Relaxed surfaces of LiMgAs (F-43m)

Miller indices refer to the conventional cell with roughly a = 6.2 Å. A slab's termination, or an adsorbate's site, needn't be the most stable one. Unless it was free, the lattice is the bulk crystal's, which may come from another functional.

A (110) slab (4 As, 4 Li and 4 Mg atoms), relaxed in RPBE:
12
Lattice="4.4319 0 0 0 6.2676 0 0 0 20.9678" pbc="T T F"
Li 0 0.058 7.139
As 2.216 1.548 7.109
Mg 0 2.867 7.501
Mg 2.216 0.095 9.339
As 0 4.764 9.331
Li 2.216 3.203 9.407
Li 0 0.069 11.56
As 2.216 1.63 11.637
Mg 0 3.229 11.629
Mg 2.216 6.001 13.467
Li 2.216 3.192 13.829
As 0 4.681 13.859

A (110) slab with CO added as an adsorbate (8 As, 1 C, 8 Li, 8 Mg and 1 O atoms), relaxed in RPBE with the first 12 atoms held:
26
Lattice="4.4319 6.2676 0 -4.4319 6.2676 0 0 0 20.9678" pbc="T T F"
Li 0 0.058 5.889
Li 0 6.326 5.889
As -2.216 7.815 5.859
As 2.216 7.815 5.859
Mg 0 2.867 6.251
Mg 0 9.135 6.251
As 0 4.764 8.081
Mg -2.216 6.362 8.089
Mg 2.216 6.362 8.089
As 0 11.031 8.081
Li -2.216 3.203 8.157
Li 2.216 3.203 8.157
Li 0.023 0.053 10.324
Li -0.022 6.322 10.326
Mg 0.005 3.221 10.371
As -2.216 7.896 10.383
As 2.217 7.894 10.384
Mg -0.004 9.49 10.373
Mg 2.22 6.006 12.221
Mg -2.216 6.097 12.338
Li -2.214 3.227 12.524
Li 2.219 3.189 12.572
As 0.004 4.681 12.607
As 0.001 10.947 12.608
C -2.092 6.904 14.551
O -2.007 6.971 15.688

A (110) slab with CO added as an adsorbate (8 As, 1 C, 8 Li, 8 Mg and 1 O atoms), relaxed in RPBE with the first 12 atoms held:
26
Lattice="4.4319 6.2676 0 -4.4319 6.2676 0 0 0 20.9678" pbc="T T F"
Li 0 0.058 5.889
Li 0 6.326 5.889
As -2.216 7.815 5.859
As 2.216 7.815 5.859
Mg 0 2.867 6.251
Mg 0 9.135 6.251
As 0 4.764 8.081
Mg -2.216 6.362 8.089
Mg 2.216 6.362 8.089
As 0 11.031 8.081
Li -2.216 3.203 8.157
Li 2.216 3.203 8.157
Li 0.008 0.073 10.306
Li -0.007 6.339 10.307
Mg 0.006 3.233 10.385
As -2.216 7.9 10.378
As 2.217 7.896 10.386
Mg -0.005 9.499 10.387
Mg -2.214 6.023 12.233
Mg 2.217 5.967 12.19
Li -2.211 3.189 12.564
As -0.008 4.689 12.617
As 0.011 10.955 12.619
Li -2.219 9.373 12.676
C -2.03 8.577 14.745
O -1.897 8.453 15.871
